Relaxed crystal structures

SrAg12 (I4/mmm), relaxed in r2SCAN:
{"group": "I4/mmm", "cell": {"a": 9.566, "c": 5.506}, "sites": [["Sr", "2a", 0, 0, 0], ["Ag", "8f", 0.25, 0.25, 0.25], ["Ag", "8i", 0.3539, 0, 0], ["Ag", "8j", 0.2781, 0.5, 0]]}

SrAg2 (Imma), relaxed in revTPSS:
{"group": "Imma", "cell": {"a": 4.809, "b": 7.6, "c": 8.158}, "sites": [["Sr", "4e", 0, 0.25, 0.0469], ["Ag", "8h", 0, 0.0589, 0.6631]]}

SrAg (Pnma), relaxed in r2SCAN:
{"group": "Pnma", "cell": {"a": 16.676, "b": 4.767, "c": 6.362}, "sites": [["Sr", "4c", 0.0348, 0.25, 0.245], ["Sr", "4c", 0.285, 0.25, 0.0079], ["Ag", "4c", 0.1082, 0.25, 0.7569], ["Ag", "4c", 0.3577, 0.25, 0.4967]]}

Sr3Ag2 (R-3), relaxed in r2SCAN:
{"group": "R-3", "cell": {"a": 10.006, "c": 18.578}, "sites": [["Sr", "3a", 0, 0, 0], ["Sr", "6c", 0, 0, 0.2067], ["Sr", "18f", 0.0191, 0.2598, 0.5943], ["Ag", "18f", 0.0259, 0.6006, 0.5618]]}

Sr3Ag11 (Immm), relaxed in r2SCAN:
{"group": "Immm", "cell": {"a": 4.66, "b": 9.881, "c": 13.8}, "sites": [["Sr", "2a", 0, 0, 0], ["Sr", "4i", 0, 0, 0.3071], ["Ag", "2d", 0.5, 0, 0.5], ["Ag", "4h", 0, 0.205, 0.5], ["Ag", "8l", 0, 0.2787, 0.1231], ["Ag", "8l", 0, 0.3575, 0.3252]]}

SrAg3 (Pnma), relaxed in r2SCAN:
{"group": "Pnma", "cell": {"a": 8.26, "b": 7.715, "c": 5.914}, "sites": [["Sr", "4c", 0.0349, 0.25, 0.1228], ["Ag", "4c", 0.3775, 0.25, 0.8606], ["Ag", "8d", 0.1694, 0.0602, 0.5877]]}

Sr2Ag (C2/m), relaxed in r2SCAN:
{"group": "C2/m", "cell": {"a": 14.457, "b": 4.364, "c": 9.555, "beta": 127.37}, "sites": [["Sr", "4i", 0.0801, 0, 0.38], ["Sr", "4i", 0.3243, 0, 0.9147], ["Ag", "4i", 0.3879, 0, 0.326]]}

Sr3Ag (Cmcm), relaxed in r2SCAN:
{"group": "Cmcm", "cell": {"a": 4.417, "b": 14.405, "c": 10.877}, "sites": [["Sr", "8f", 0, 0.1431, 0.0677], ["Sr", "4c", 0, 0.419, 0.25], ["Ag", "4c", 0, 0.7506, 0.25]]}
